Relaxed structures from a DFT study of F at the Σ7 (321)[-111] symmetric tilt grain boundary in fcc Ir

They can include metastable forms and reference structures, such as a clean host or a free molecule. Learned potentials proposed many of the starting structures, and made any amorphous part.

A periodic cell (1 F and 143 Ir atoms), relaxed in r2SCAN with the first 24 atoms held:
144
Lattice="8.8796 -4.1531 0 2.2199 8.3061 0 0 0 25.2326" pbc="T T T"
Ir 6.044 -2.515 0.535
Ir 3.824 1.638 0.535
Ir 1.605 5.791 0.535
Ir 3.997 -0.877 0.887
Ir 1.778 3.276 0.887
Ir 8.437 3.276 0.887
Ir 1.645 0.376 1.403
Ir 8.305 0.376 1.403
Ir 6.084 4.529 1.403
Ir 8.294 -2.226 1.959
Ir 6.074 1.927 1.959
Ir 3.854 6.08 1.959
Ir 4.964 -2.226 23.273
Ir 2.744 1.927 23.273
Ir 9.404 1.927 23.273
Ir 4.974 0.376 23.83
Ir 2.755 4.529 23.83
Ir 9.414 4.529 23.83
Ir 7.328 -0.877 24.346
Ir 5.107 3.276 24.346
Ir 2.888 7.429 24.346
Ir 0.495 1.638 24.697
Ir 7.154 1.638 24.697
Ir 4.934 5.791 24.697
Ir 6.105 -0.738 2.472
Ir 3.889 3.411 2.473
Ir 10.546 3.416 2.47
Ir 3.874 0.729 2.973
Ir 1.651 4.887 2.973
Ir 8.313 4.888 2.974
Ir 1.657 2.226 3.485
Ir 8.312 2.222 3.477
Ir 6.095 6.371 3.474
Ir 1.667 -0.441 3.991
Ir 8.324 -0.439 3.991
Ir 6.107 3.712 3.997
Ir 8.316 -3.113 4.506
Ir 6.098 1.038 4.504
Ir 3.879 5.197 4.497
Ir 6.107 -1.635 5.048
Ir 3.907 2.517 5.049
Ir 10.544 2.519 5.045
Ir 1.668 3.992 5.543
Ir 8.331 4 5.548
Ir 3.886 -0.167 5.55
Ir 1.651 1.33 6.014
Ir 8.31 1.334 6.033
Ir 6.093 5.479 6.037
Ir 8.325 -1.317 6.584
Ir 6.117 2.821 6.585
Ir 3.872 6.985 6.595
Ir 3.881 4.303 7.043
Ir 6.097 0.166 7.069
Ir 10.522 4.327 7.06
Ir 6.106 -2.53 7.589
Ir 3.858 1.622 7.577
Ir 1.644 5.768 7.553
Ir 3.882 -1.038 8.123
Ir 1.666 3.136 8.105
Ir 8.36 3.112 8.136
Ir 1.666 0.527 8.548
Ir 8.325 0.487 8.629
Ir 6.096 4.605 8.618
Ir 8.311 -2.196 9.144
Ir 3.909 5.98 9.092
Ir 6.112 1.94 9.154
Ir 3.893 3.396 9.635
F 2.474 7.529 9.604
Ir 6.107 -0.719 9.652
Ir 3.858 0.741 10.147
Ir 8.321 4.895 10.123
Ir 1.638 4.909 10.154
Ir 1.667 2.233 10.658
Ir 8.39 2.249 10.65
Ir 6.115 6.383 10.676
Ir 8.334 -0.362 11.219
Ir 6.137 3.774 11.217
Ir 1.745 -0.269 11.423
Ir 8.249 -3.275 11.677
Ir 3.8 5.092 11.671
Ir 5.966 0.865 11.757
Ir 10.639 2.546 12
Ir 6.177 -1.653 12.08
Ir 3.938 2.55 12.073
Ir 9.494 -1.62 13.148
Ir 7.289 2.509 13.142
Ir 5.098 6.651 13.194
Ir 9.369 0.93 13.521
Ir 7.123 5.02 13.511
Ir 2.709 0.902 13.551
Ir 5.039 -0.386 14.033
Ir 2.793 3.756 14.033
Ir 9.469 3.76 14.002
Ir 2.8 6.375 14.549
Ir 7.25 -1.933 14.575
Ir 5.027 2.216 14.562
Ir 0.562 0.74 15.082
Ir 7.23 0.736 15.085
Ir 4.999 4.881 15.096
Ir 2.789 -0.745 15.615
Ir 9.445 -0.735 15.59
Ir 7.229 3.41 15.593
Ir 5.013 -2.228 16.094
Ir 2.788 1.93 16.102
Ir 9.451 1.933 16.095
Ir 5.006 0.439 16.62
Ir 2.781 4.593 16.616
Ir 9.443 4.592 16.608
Ir 7.224 -1.043 17.124
Ir 5.005 3.105 17.123
Ir 2.786 7.262 17.117
Ir 0.557 1.635 17.657
Ir 7.216 1.633 17.661
Ir 4.995 5.782 17.665
Ir 2.776 0.157 18.172
Ir 9.437 0.158 18.167
Ir 7.218 4.305 18.166
Ir 5.009 -1.334 18.653
Ir 2.789 2.823 18.658
Ir 9.45 2.822 18.65
Ir 7.211 -2.83 19.196
Ir 4.991 1.323 19.201
Ir 2.771 5.478 19.2
Ir 0.563 -0.162 19.681
Ir 7.223 -0.164 19.684
Ir 5.003 3.988 19.684
Ir 9.444 -1.64 20.188
Ir 7.224 2.512 20.191
Ir 5.004 6.665 20.192
Ir 2.776 1.036 20.729
Ir 9.436 1.036 20.728
Ir 7.216 5.188 20.727
Ir 5 -0.446 21.236
Ir 2.781 3.708 21.238
Ir 9.441 3.708 21.235
Ir 7.208 -1.938 21.759
Ir 4.988 2.215 21.763
Ir 2.768 6.37 21.761
Ir 0.549 0.732 22.256
Ir 7.209 0.731 22.257
Ir 4.989 4.885 22.257
Ir 2.78 -0.742 22.761
Ir 9.439 -0.743 22.76
Ir 7.22 3.41 22.761

A periodic cell (1 F and 144 Ir atoms), relaxed in r2SCAN with the first 24 atoms held:
145
Lattice="8.8796 -4.1531 0 2.2199 8.3061 0 0 0 25.2326" pbc="T T T"
Ir 6.044 -2.515 0.535
Ir 3.824 1.638 0.535
Ir 1.605 5.791 0.535
Ir 3.997 -0.877 0.887
Ir 1.778 3.276 0.887
Ir 8.437 3.276 0.887
Ir 1.645 0.376 1.403
Ir 8.305 0.376 1.403
Ir 6.084 4.529 1.403
Ir 8.294 -2.226 1.959
Ir 6.074 1.927 1.959
Ir 3.854 6.08 1.959
Ir 4.964 -2.226 23.273
Ir 2.744 1.927 23.273
Ir 9.404 1.927 23.273
Ir 4.974 0.376 23.83
Ir 2.755 4.529 23.83
Ir 9.414 4.529 23.83
Ir 7.328 -0.877 24.346
Ir 5.107 3.276 24.346
Ir 2.888 7.429 24.346
Ir 0.495 1.638 24.697
Ir 7.154 1.638 24.697
Ir 4.934 5.791 24.697
Ir 6.105 -0.742 2.462
Ir 3.885 3.411 2.462
Ir 10.544 3.411 2.465
Ir 3.871 0.727 2.967
Ir 1.651 4.884 2.968
Ir 8.312 4.883 2.97
Ir 1.648 2.214 3.455
Ir 8.31 2.216 3.464
Ir 6.09 6.367 3.461
Ir 1.659 -0.444 3.985
Ir 8.32 -0.445 3.989
Ir 6.1 3.707 3.986
Ir 8.313 -3.119 4.498
Ir 6.095 1.032 4.493
Ir 3.875 5.185 4.492
Ir 6.1 -1.64 5.028
Ir 3.879 2.498 5.014
Ir 10.539 2.511 5.028
Ir 3.878 -0.167 5.533
Ir 1.658 3.986 5.528
Ir 8.317 3.99 5.537
Ir 1.642 1.322 6.015
Ir 8.303 1.325 6.023
Ir 6.085 5.475 6.02
Ir 8.32 -1.332 6.561
Ir 6.095 2.817 6.56
Ir 3.882 6.968 6.551
Ir 6.088 0.158 7.05
Ir 3.866 4.293 7.022
Ir 10.525 4.31 7.054
Ir 1.645 5.778 7.55
Ir 6.083 -2.517 7.553
Ir 3.862 1.632 7.55
Ir 3.882 -1.04 8.081
Ir 1.652 3.107 8.074
Ir 8.301 3.111 8.087
Ir 1.642 0.44 8.583
Ir 8.304 0.436 8.599
Ir 6.08 4.581 8.593
Ir 8.319 -2.22 9.134
Ir 6.088 1.927 9.122
Ir 3.874 6.058 9.067
Ir 6.092 -0.733 9.618
Ir 3.869 3.415 9.612
Ir 10.509 3.402 9.61
Ir 3.851 0.734 10.138
Ir 1.644 4.868 10.124
Ir 8.294 4.897 10.109
Ir 1.677 2.229 10.619
Ir 8.314 2.218 10.642
Ir 6.115 6.363 10.629
Ir 1.677 -0.593 11.015
Ir 8.317 -0.386 11.184
Ir 6.131 3.772 11.21
Ir 8.065 -3.276 11.723
Ir 5.995 0.916 11.693
Ir 3.774 5.048 11.721
Ir 3.944 2.517 12.05
Ir 10.548 2.484 12.049
Ir 6.122 -1.613 12.063
F 1.144 0.362 12.802
Ir 9.51 -1.53 13.131
Ir 5.135 6.687 13.145
Ir 7.295 2.524 13.166
Ir 7.15 5.042 13.537
Ir 9.345 0.916 13.566
Ir 2.903 1.074 13.778
Ir 2.846 3.792 14.012
Ir 9.479 3.778 14.05
Ir 5.072 -0.375 14.054
Ir 7.277 -1.915 14.565
Ir 5.049 2.246 14.573
Ir 2.835 6.384 14.575
Ir 7.241 0.762 15.123
Ir 5.029 4.91 15.104
Ir 0.586 0.786 15.204
Ir 2.802 -0.764 15.628
Ir 9.465 -0.72 15.62
Ir 7.265 3.431 15.627
Ir 5.037 -2.213 16.11
Ir 9.472 1.948 16.11
Ir 2.81 1.953 16.201
Ir 2.802 4.609 16.639
Ir 9.469 4.616 16.642
Ir 5.026 0.446 16.651
Ir 7.241 -1.03 17.138
Ir 5.031 3.127 17.14
Ir 2.809 7.269 17.137
Ir 7.233 1.646 17.682
Ir 0.573 1.655 17.702
Ir 5.016 5.787 17.69
Ir 2.796 0.16 18.198
Ir 9.452 0.171 18.186
Ir 7.238 4.319 18.183
Ir 5.026 -1.326 18.668
Ir 2.804 2.839 18.686
Ir 9.464 2.832 18.666
Ir 7.229 -2.818 19.218
Ir 5.008 1.335 19.217
Ir 2.786 5.486 19.215
Ir 0.574 -0.157 19.701
Ir 7.235 -0.154 19.696
Ir 5.015 3.995 19.703
Ir 9.455 -1.627 20.215
Ir 7.236 2.522 20.206
Ir 5.016 6.671 20.205
Ir 2.788 1.042 20.742
Ir 9.446 1.043 20.738
Ir 7.225 5.195 20.738
Ir 5.009 -0.441 21.245
Ir 9.447 3.714 21.246
Ir 2.788 3.715 21.261
Ir 7.215 -1.93 21.773
Ir 4.995 2.221 21.773
Ir 2.774 6.373 21.769
Ir 0.553 0.737 22.263
Ir 7.213 0.736 22.262
Ir 4.995 4.888 22.264
Ir 2.784 -0.74 22.768
Ir 9.444 -0.735 22.776
Ir 7.224 3.416 22.77

A slab (1 F and 143 Ir atoms), relaxed in r2SCAN with the first 24 atoms held:
144
Lattice="8.8796 -4.1531 0 2.2199 8.3061 0 0 0 37.08" pbc="T T F"
Ir 4.966 -2.221 16.586
Ir 2.746 1.932 16.586
Ir 9.406 1.932 16.586
Ir 4.966 0.387 17.135
Ir 2.747 4.539 17.135
Ir 9.406 4.539 17.135
Ir 7.329 -0.869 17.655
Ir 5.109 3.284 17.655
Ir 2.889 7.437 17.655
Ir 0.492 1.646 18.005
Ir 7.152 1.646 18.005
Ir 4.932 5.799 18.005
Ir 6.042 -2.507 19.076
Ir 3.822 1.646 19.076
Ir 1.602 5.799 19.076
Ir 3.999 -0.869 19.426
Ir 1.779 3.284 19.426
Ir 8.438 3.284 19.426
Ir 1.636 0.387 19.946
Ir 8.297 0.386 19.946
Ir 6.076 4.539 19.946
Ir 8.296 -2.221 20.495
Ir 6.076 1.932 20.495
Ir 3.856 6.085 20.495
Ir 9.527 -1.605 6.497
Ir 7.307 2.548 6.497
Ir 5.087 6.701 6.497
Ir 2.79 1.036 6.934
Ir 9.45 1.036 6.934
Ir 7.23 5.189 6.934
Ir 4.99 -0.463 7.405
Ir 2.77 3.69 7.405
Ir 9.43 3.69 7.405
Ir 7.23 -1.943 7.845
Ir 5.01 2.21 7.845
Ir 2.79 6.363 7.845
Ir 0.528 0.702 8.302
Ir 7.187 0.702 8.302
Ir 4.968 4.855 8.302
Ir 2.758 -0.736 8.906
Ir 9.418 -0.736 8.906
Ir 7.198 3.417 8.906
Ir 5.004 -2.207 9.434
Ir 2.784 1.946 9.434
Ir 9.444 1.946 9.434
Ir 5.01 0.461 9.933
Ir 2.79 4.614 9.933
Ir 9.45 4.614 9.933
Ir 7.227 -1.016 10.425
Ir 5.007 3.137 10.425
Ir 2.787 7.29 10.425
Ir 0.547 1.647 10.957
Ir 7.206 1.647 10.957
Ir 4.987 5.8 10.956
Ir 2.767 0.162 11.447
Ir 9.427 0.162 11.447
Ir 7.207 4.315 11.447
Ir 4.997 -1.328 11.952
Ir 2.777 2.825 11.952
Ir 9.436 2.825 11.952
Ir 7.205 -2.829 12.494
Ir 4.985 1.325 12.494
Ir 2.765 5.478 12.494
Ir 0.56 -0.158 12.985
Ir 7.22 -0.159 12.985
Ir 5 3.995 12.984
Ir 9.44 -1.636 13.5
Ir 7.22 2.517 13.5
Ir 5.001 6.67 13.5
Ir 2.777 1.043 14.032
Ir 9.437 1.043 14.032
Ir 7.217 5.196 14.031
Ir 4.998 -0.442 14.543
Ir 2.778 3.711 14.543
Ir 9.438 3.711 14.543
Ir 7.205 -1.934 15.062
Ir 4.985 2.22 15.062
Ir 2.766 6.373 15.061
Ir 0.547 0.732 15.56
Ir 7.207 0.732 15.56
Ir 4.987 4.885 15.56
Ir 2.777 -0.742 16.06
Ir 9.437 -0.742 16.059
Ir 7.217 3.411 16.06
Ir 6.108 -0.742 21.022
Ir 3.888 3.414 21.023
Ir 10.547 3.413 21.019
Ir 3.873 0.734 21.519
Ir 1.659 4.889 21.521
Ir 8.317 4.887 21.517
Ir 1.655 2.223 22.014
Ir 8.314 2.221 22.014
Ir 6.093 6.378 22.022
Ir 1.668 -0.437 22.544
Ir 8.33 -0.44 22.531
Ir 6.111 3.715 22.535
Ir 6.106 1.042 23.043
Ir 8.324 -3.117 23.063
Ir 3.884 5.199 23.055
Ir 6.112 -1.636 23.578
Ir 3.889 2.52 23.581
Ir 10.547 2.519 23.583
Ir 3.886 -0.161 24.092
Ir 1.671 3.998 24.098
Ir 8.323 3.988 24.095
Ir 1.655 1.341 24.593
Ir 8.318 1.325 24.582
Ir 6.095 5.476 24.586
Ir 8.331 -1.328 25.133
Ir 6.099 2.823 25.119
Ir 3.886 6.991 25.135
Ir 6.1 0.157 25.622
Ir 3.88 4.316 25.642
Ir 10.54 4.318 25.625
Ir 6.102 -2.513 26.117
Ir 3.882 1.635 26.113
Ir 1.661 5.811 26.129
Ir 3.894 -1.021 26.651
Ir 1.682 3.124 26.656
Ir 8.336 3.137 26.655
Ir 8.344 0.47 27.127
Ir 6.126 4.612 27.143
Ir 1.67 0.444 27.21
Ir 8.333 -2.218 27.644
Ir 6.084 1.93 27.632
Ir 3.873 6.109 27.66
Ir 6.093 -0.743 28.157
Ir 3.864 3.452 28.193
Ir 10.516 3.392 28.257
Ir 1.659 4.902 28.738
Ir 3.862 0.71 28.751
Ir 8.323 4.841 28.781
Ir 8.296 2.189 29.162
Ir 6.147 6.372 29.212
Ir 1.687 2.228 29.253
Ir 8.35 -0.413 29.649
Ir 1.638 -0.457 29.684
Ir 6.112 3.685 29.661
Ir 8.348 -3.011 30.104
Ir 6.102 1.027 30.142
Ir 3.963 5.143 30.14
Ir 6.212 -1.566 30.575
Ir 3.991 2.533 30.583
F 3.716 6.693 31.524

A slab (1 F and 143 Ir atoms), relaxed in r2SCAN with the first 24 atoms held:
144
Lattice="8.8796 -4.1531 0 2.2199 8.3061 0 0 0 37.08" pbc="T T F"
Ir 4.966 -2.221 16.586
Ir 2.746 1.932 16.586
Ir 9.406 1.932 16.586
Ir 4.966 0.387 17.135
Ir 2.747 4.539 17.135
Ir 9.406 4.539 17.135
Ir 7.329 -0.869 17.655
Ir 5.109 3.284 17.655
Ir 2.889 7.437 17.655
Ir 0.492 1.646 18.005
Ir 7.152 1.646 18.005
Ir 4.932 5.799 18.005
Ir 6.042 -2.507 19.076
Ir 3.822 1.646 19.076
Ir 1.602 5.799 19.076
Ir 3.999 -0.869 19.426
Ir 1.779 3.284 19.426
Ir 8.438 3.284 19.426
Ir 1.636 0.387 19.946
Ir 8.297 0.386 19.946
Ir 6.076 4.539 19.946
Ir 8.296 -2.221 20.495
Ir 6.076 1.932 20.495
Ir 3.856 6.085 20.495
Ir 9.526 -1.605 6.496
Ir 7.306 2.548 6.496
Ir 5.086 6.701 6.496
Ir 2.789 1.036 6.933
Ir 9.449 1.036 6.933
Ir 7.229 5.189 6.933
Ir 4.989 -0.463 7.404
Ir 2.77 3.69 7.404
Ir 9.429 3.69 7.405
Ir 7.229 -1.944 7.844
Ir 5.009 2.21 7.844
Ir 2.789 6.363 7.844
Ir 0.527 0.702 8.301
Ir 7.187 0.702 8.302
Ir 4.967 4.855 8.301
Ir 2.757 -0.736 8.905
Ir 9.417 -0.736 8.905
Ir 7.197 3.417 8.905
Ir 5.003 -2.207 9.433
Ir 2.783 1.946 9.434
Ir 9.443 1.946 9.434
Ir 5.009 0.461 9.933
Ir 2.789 4.614 9.933
Ir 9.449 4.614 9.933
Ir 7.226 -1.017 10.425
Ir 5.006 3.137 10.425
Ir 2.786 7.29 10.425
Ir 0.546 1.647 10.956
Ir 7.206 1.647 10.956
Ir 4.986 5.8 10.956
Ir 2.766 0.162 11.446
Ir 9.426 0.162 11.446
Ir 7.206 4.315 11.446
Ir 4.996 -1.328 11.952
Ir 2.776 2.825 11.952
Ir 9.436 2.825 11.952
Ir 7.205 -2.829 12.494
Ir 4.985 1.325 12.494
Ir 2.765 5.478 12.493
Ir 0.56 -0.159 12.984
Ir 7.22 -0.159 12.984
Ir 5 3.995 12.984
Ir 9.44 -1.636 13.5
Ir 7.22 2.517 13.5
Ir 5 6.67 13.499
Ir 2.777 1.043 14.032
Ir 9.437 1.043 14.032
Ir 7.217 5.196 14.031
Ir 4.998 -0.442 14.543
Ir 2.778 3.711 14.542
Ir 9.438 3.711 14.543
Ir 7.205 -1.934 15.062
Ir 4.985 2.219 15.061
Ir 2.765 6.373 15.061
Ir 0.547 0.732 15.56
Ir 7.207 0.732 15.559
Ir 4.987 4.885 15.56
Ir 2.777 -0.742 16.059
Ir 9.437 -0.742 16.059
Ir 7.217 3.411 16.06
Ir 6.106 -0.743 21.022
Ir 3.887 3.413 21.025
Ir 10.546 3.412 21.019
Ir 3.874 0.736 21.522
Ir 1.658 4.889 21.522
Ir 8.319 4.886 21.518
Ir 1.654 2.222 22.017
Ir 8.315 2.22 22.014
Ir 6.093 6.373 22.017
Ir 1.67 -0.436 22.544
Ir 8.33 -0.44 22.528
Ir 6.111 3.713 22.535
Ir 6.106 1.042 23.044
Ir 8.325 -3.117 23.064
Ir 3.884 5.201 23.052
Ir 6.109 -1.637 23.577
Ir 3.891 2.517 23.583
Ir 10.548 2.519 23.586
Ir 3.886 -0.161 24.096
Ir 1.669 3.999 24.097
Ir 8.324 3.989 24.096
Ir 1.657 1.339 24.595
Ir 8.319 1.326 24.583
Ir 6.093 5.478 24.586
Ir 8.328 -1.326 25.13
Ir 6.101 2.826 25.121
Ir 3.887 6.987 25.134
Ir 6.097 0.157 25.621
Ir 3.878 4.317 25.631
Ir 10.541 4.318 25.631
Ir 6.099 -2.513 26.114
Ir 3.882 1.651 26.131
Ir 1.665 5.81 26.135
Ir 1.675 3.128 26.645
Ir 3.89 -1.021 26.653
Ir 8.337 3.135 26.655
Ir 8.342 0.467 27.121
Ir 6.124 4.612 27.146
Ir 1.67 0.447 27.207
Ir 8.333 -2.217 27.641
Ir 6.088 1.926 27.632
Ir 3.875 6.131 27.684
Ir 6.094 -0.747 28.157
Ir 3.86 3.427 28.164
Ir 10.527 3.397 28.27
Ir 1.659 4.91 28.748
Ir 3.861 0.695 28.755
Ir 8.322 4.844 28.773
Ir 1.688 2.236 29.243
Ir 8.308 2.182 29.158
Ir 6.135 6.356 29.227
Ir 8.352 -0.417 29.648
Ir 1.618 -0.491 29.72
Ir 6.131 3.666 29.664
Ir 8.342 -3.005 30.101
Ir 6.106 1.027 30.139
Ir 3.98 5.121 30.102
Ir 6.202 -1.563 30.576
Ir 3.983 2.547 30.573
F 1.96 -0.363 31.636

A slab (1 F and 143 Ir atoms), relaxed in r2SCAN with the first 24 atoms held:
144
Lattice="8.8796 -4.1531 0 2.2199 8.3061 0 0 0 37.08" pbc="T T F"
Ir 4.966 -2.221 16.586
Ir 2.746 1.932 16.586
Ir 9.406 1.932 16.586
Ir 4.966 0.387 17.135
Ir 2.747 4.539 17.135
Ir 9.406 4.539 17.135
Ir 7.329 -0.869 17.655
Ir 5.109 3.284 17.655
Ir 2.889 7.437 17.655
Ir 0.492 1.646 18.005
Ir 7.152 1.646 18.005
Ir 4.932 5.799 18.005
Ir 6.042 -2.507 19.076
Ir 3.822 1.646 19.076
Ir 1.602 5.799 19.076
Ir 3.999 -0.869 19.426
Ir 1.779 3.284 19.426
Ir 8.438 3.284 19.426
Ir 1.636 0.387 19.946
Ir 8.297 0.386 19.946
Ir 6.076 4.539 19.946
Ir 8.296 -2.221 20.495
Ir 6.076 1.932 20.495
Ir 3.856 6.085 20.495
Ir 9.526 -1.605 6.497
Ir 7.306 2.548 6.497
Ir 5.086 6.701 6.497
Ir 2.789 1.036 6.933
Ir 9.449 1.036 6.934
Ir 7.229 5.189 6.934
Ir 4.989 -0.463 7.405
Ir 2.769 3.69 7.405
Ir 9.429 3.69 7.405
Ir 7.229 -1.944 7.844
Ir 5.009 2.209 7.844
Ir 2.789 6.363 7.844
Ir 0.527 0.702 8.302
Ir 7.187 0.702 8.302
Ir 4.967 4.855 8.302
Ir 2.757 -0.736 8.906
Ir 9.417 -0.736 8.906
Ir 7.197 3.417 8.906
Ir 5.003 -2.207 9.434
Ir 2.783 1.946 9.434
Ir 9.443 1.946 9.434
Ir 5.009 0.461 9.933
Ir 2.789 4.614 9.933
Ir 9.449 4.614 9.933
Ir 7.226 -1.016 10.425
Ir 5.006 3.137 10.425
Ir 2.786 7.29 10.425
Ir 0.546 1.647 10.956
Ir 7.206 1.647 10.956
Ir 4.986 5.8 10.957
Ir 2.766 0.162 11.446
Ir 9.426 0.162 11.446
Ir 7.206 4.315 11.446
Ir 4.996 -1.328 11.952
Ir 2.776 2.825 11.952
Ir 9.436 2.825 11.952
Ir 7.205 -2.829 12.494
Ir 4.985 1.324 12.494
Ir 2.765 5.478 12.494
Ir 0.56 -0.159 12.985
Ir 7.219 -0.158 12.984
Ir 5 3.995 12.984
Ir 9.44 -1.636 13.5
Ir 7.22 2.517 13.5
Ir 5 6.67 13.5
Ir 2.777 1.043 14.031
Ir 9.437 1.043 14.032
Ir 7.217 5.196 14.031
Ir 4.998 -0.442 14.543
Ir 2.778 3.711 14.543
Ir 9.438 3.711 14.543
Ir 7.205 -1.934 15.062
Ir 4.985 2.219 15.062
Ir 2.765 6.372 15.062
Ir 0.547 0.732 15.56
Ir 7.207 0.732 15.559
Ir 4.987 4.885 15.559
Ir 2.777 -0.742 16.059
Ir 9.436 -0.742 16.06
Ir 7.217 3.411 16.06
Ir 6.106 -0.738 21.02
Ir 3.886 3.411 21.019
Ir 10.547 3.412 21.016
Ir 3.874 0.735 21.524
Ir 1.656 4.885 21.518
Ir 8.316 4.888 21.517
Ir 1.656 2.221 22.016
Ir 8.314 2.222 22.015
Ir 6.096 6.378 22.021
Ir 1.666 -0.445 22.546
Ir 8.329 -0.438 22.531
Ir 6.105 3.715 22.533
Ir 8.325 -3.108 23.045
Ir 6.106 1.045 23.047
Ir 3.883 5.197 23.051
Ir 6.11 -1.63 23.577
Ir 3.89 2.523 23.582
Ir 10.544 2.511 23.578
Ir 3.892 -0.147 24.112
Ir 1.672 3.998 24.1
Ir 8.323 3.994 24.09
Ir 1.656 1.333 24.587
Ir 8.312 1.328 24.581
Ir 6.091 5.476 24.581
Ir 8.33 -1.321 25.121
Ir 6.1 2.829 25.125
Ir 3.888 6.979 25.127
Ir 6.113 0.168 25.643
Ir 3.878 4.315 25.642
Ir 10.538 4.326 25.584
Ir 6.097 -2.51 26.109
Ir 3.874 1.645 26.128
Ir 1.665 5.809 26.124
Ir 8.344 3.142 26.643
Ir 3.889 -1.018 26.652
Ir 1.686 3.159 26.673
Ir 1.671 0.454 27.126
Ir 8.328 0.453 27.142
Ir 6.1 4.616 27.161
Ir 8.339 -2.221 27.624
Ir 6.117 1.947 27.643
Ir 3.898 6.07 27.725
Ir 6.091 -0.757 28.164
Ir 10.532 3.397 28.189
Ir 3.862 3.467 28.235
Ir 1.636 4.909 28.746
Ir 3.842 0.666 28.772
Ir 8.292 4.857 28.769
Ir 1.705 2.223 29.23
Ir 8.34 2.222 29.213
Ir 6.133 6.35 29.177
Ir 1.597 -0.424 29.644
Ir 6.113 3.666 29.645
Ir 8.331 -0.485 29.665
Ir 8.34 -3.102 30.116
Ir 6.149 1.002 30.132
Ir 6.185 -1.602 30.582
Ir 4.038 2.442 30.552
Ir 10.571 2.587 30.654
F 1.761 6.232 32.459

A slab (1 F and 143 Ir atoms), relaxed in r2SCAN with the first 24 atoms held:
144
Lattice="8.8796 -4.1531 0 2.2199 8.3061 0 0 0 37.08" pbc="T T F"
Ir 4.966 -2.221 16.586
Ir 2.746 1.932 16.586
Ir 9.406 1.932 16.586
Ir 4.966 0.387 17.135
Ir 2.747 4.539 17.135
Ir 9.406 4.539 17.135
Ir 7.329 -0.869 17.655
Ir 5.109 3.284 17.655
Ir 2.889 7.437 17.655
Ir 0.492 1.646 18.005
Ir 7.152 1.646 18.005
Ir 4.932 5.799 18.005
Ir 6.042 -2.507 19.076
Ir 3.822 1.646 19.076
Ir 1.602 5.799 19.076
Ir 3.999 -0.869 19.426
Ir 1.779 3.284 19.426
Ir 8.438 3.284 19.426
Ir 1.636 0.387 19.946
Ir 8.297 0.386 19.946
Ir 6.076 4.539 19.946
Ir 8.296 -2.221 20.495
Ir 6.076 1.932 20.495
Ir 3.856 6.085 20.495
Ir 9.525 -1.605 6.497
Ir 7.305 2.548 6.497
Ir 5.085 6.701 6.497
Ir 2.788 1.036 6.933
Ir 9.448 1.036 6.933
Ir 7.228 5.189 6.933
Ir 4.989 -0.463 7.405
Ir 2.769 3.69 7.405
Ir 9.429 3.69 7.405
Ir 7.229 -1.943 7.844
Ir 5.009 2.21 7.844
Ir 2.789 6.363 7.844
Ir 0.526 0.702 8.302
Ir 7.186 0.702 8.302
Ir 4.966 4.855 8.301
Ir 2.757 -0.736 8.906
Ir 9.417 -0.736 8.906
Ir 7.197 3.417 8.906
Ir 5.003 -2.207 9.434
Ir 2.783 1.946 9.434
Ir 9.443 1.946 9.434
Ir 5.009 0.461 9.933
Ir 2.789 4.614 9.933
Ir 9.449 4.614 9.933
Ir 7.226 -1.016 10.425
Ir 5.006 3.137 10.425
Ir 2.786 7.29 10.425
Ir 0.546 1.647 10.956
Ir 7.205 1.647 10.956
Ir 4.986 5.8 10.956
Ir 2.766 0.162 11.446
Ir 9.426 0.162 11.446
Ir 7.206 4.315 11.446
Ir 4.996 -1.328 11.952
Ir 2.776 2.825 11.952
Ir 9.435 2.825 11.952
Ir 7.204 -2.829 12.493
Ir 4.984 1.324 12.494
Ir 2.764 5.478 12.494
Ir 0.56 -0.159 12.984
Ir 7.219 -0.158 12.984
Ir 4.999 3.995 12.984
Ir 9.439 -1.636 13.5
Ir 7.22 2.517 13.5
Ir 5 6.67 13.5
Ir 2.777 1.043 14.031
Ir 9.436 1.043 14.032
Ir 7.217 5.196 14.031
Ir 4.998 -0.442 14.543
Ir 2.778 3.711 14.543
Ir 9.438 3.711 14.543
Ir 7.205 -1.934 15.062
Ir 4.985 2.22 15.062
Ir 2.765 6.372 15.062
Ir 0.547 0.732 15.559
Ir 7.207 0.732 15.56
Ir 4.987 4.885 15.559
Ir 2.777 -0.742 16.06
Ir 9.437 -0.742 16.06
Ir 7.216 3.411 16.059
Ir 6.106 -0.739 21.02
Ir 3.887 3.412 21.02
Ir 10.547 3.413 21.019
Ir 3.873 0.735 21.522
Ir 1.657 4.886 21.52
Ir 8.316 4.886 21.519
Ir 1.654 2.22 22.018
Ir 8.314 2.222 22.016
Ir 6.096 6.378 22.022
Ir 1.665 -0.444 22.548
Ir 8.328 -0.439 22.533
Ir 6.105 3.715 22.536
Ir 8.323 -3.107 23.044
Ir 6.104 1.044 23.045
Ir 3.884 5.197 23.053
Ir 6.11 -1.632 23.578
Ir 3.888 2.52 23.582
Ir 10.545 2.517 23.579
Ir 3.89 -0.146 24.111
Ir 1.669 3.997 24.098
Ir 8.328 3.996 24.095
Ir 1.651 1.33 24.585
Ir 8.31 1.326 24.578
Ir 6.091 5.481 24.585
Ir 8.328 -1.328 25.121
Ir 6.099 2.831 25.123
Ir 3.888 6.978 25.129
Ir 6.109 0.166 25.639
Ir 3.878 4.318 25.636
Ir 10.541 4.311 25.631
Ir 6.099 -2.51 26.115
Ir 3.878 1.647 26.13
Ir 1.662 5.8 26.117
Ir 8.332 3.136 26.643
Ir 3.891 -1.019 26.653
Ir 1.689 3.159 26.657
Ir 1.685 0.464 27.125
Ir 8.325 0.456 27.139
Ir 6.096 4.617 27.16
Ir 8.348 -2.204 27.634
Ir 6.106 1.943 27.63
Ir 3.899 6.066 27.721
Ir 6.092 -0.751 28.159
Ir 10.527 3.402 28.172
Ir 3.85 3.451 28.261
Ir 1.627 4.891 28.743
Ir 3.838 0.702 28.789
Ir 8.282 4.858 28.764
Ir 1.681 2.22 29.201
Ir 8.327 2.218 29.223
Ir 6.128 6.362 29.177
Ir 1.609 -0.437 29.644
Ir 6.115 3.664 29.642
Ir 8.321 -0.466 29.672
Ir 8.31 -3.095 30.131
Ir 6.15 1.015 30.129
Ir 6.18 -1.602 30.577
Ir 4.07 2.465 30.616
Ir 10.624 2.606 30.576
F 3.562 2.786 32.397
